VMoCl6 (R-3)

This crystal was derived from VMoF6 (R-3; itself a constructed crystal) by replacing F by Cl.

Method
HSE06: hybrid DFT (VASP), gave the structure
r2SCAN: meta-GGA DFT (VASP), relaxed for itself
PBEsol: plane-wave DFT (GPAW), relaxed for itself

Computing times, on virtual CPUs of a shared Intel Xeon server
Method | k-points | One run
HSE06 (VASP) | 3×3×3 | not given
PBEsol (GPAW) | 8×8×8 | 4.9 min on 8 CPUs
r2SCAN (VASP) | 8×8×8 | not given
One run is the wall time to compute the 8-atom cell from scratch, at fixed geometry with those k-points, plus any analysis of its bands, orbitals and charges, which differs between methods. Semilocal runs correct the energies, forces and stresses of HSE06 (VASP) for a coarse k-mesh, and a single run's time leaves them out.

The HSE06 k-mesh is coarse, which can put its gap about 0.05 eV off. The density of states is a broadened average over interpolated bands, and can be 20% or more from the value at the Fermi level itself. Bulk VMoCl6 was computed with parallel spins. At its relaxed geometry under PBEsol, one antiparallel start ends about 70 meV per magnetic atom higher, and no other order was tried. That test may not hold for HSE06, which finds much larger moments.

Structure
The crystal is trigonal (R-3). Its primitive cell in POSCAR format:
VMoCl6
1.0
3.0598 1.7666 5.4924
-3.0598 1.7666 5.4924
0 -3.5332 5.4924
Cl V Mo
6 1 1
Direct
0.6015 0.9052 0.2454
0.3985 0.0948 0.7546
0.9052 0.2454 0.6015
0.0948 0.7546 0.3985
0.2454 0.6015 0.9052
0.7546 0.3985 0.0948
0 0 0
0.5 0.5 0.5

Properties
Property | HSE06 | r2SCAN | PBEsol
Band gap (eV) | 1.71 | 0.22 | 0.00
Formation energy (eV/atom) | −1.293 | −1.331 | −1.044
Spin moment per atom (μB) | 0.62 | 0.62 | 0.62
Volume per atom (Å³) | 22.27 | 21.97 | 20.98
Density of states at E_F (states/eV per atom) | n/a | n/a | 0.62

Local-orbital LDA in the program SIESTA disagrees on the density of states at E_F, giving 1.29 states/eV per atom. PBEsol+DMFT in the program w2dynamics has no result, as it moved more charge than its fixed density allows.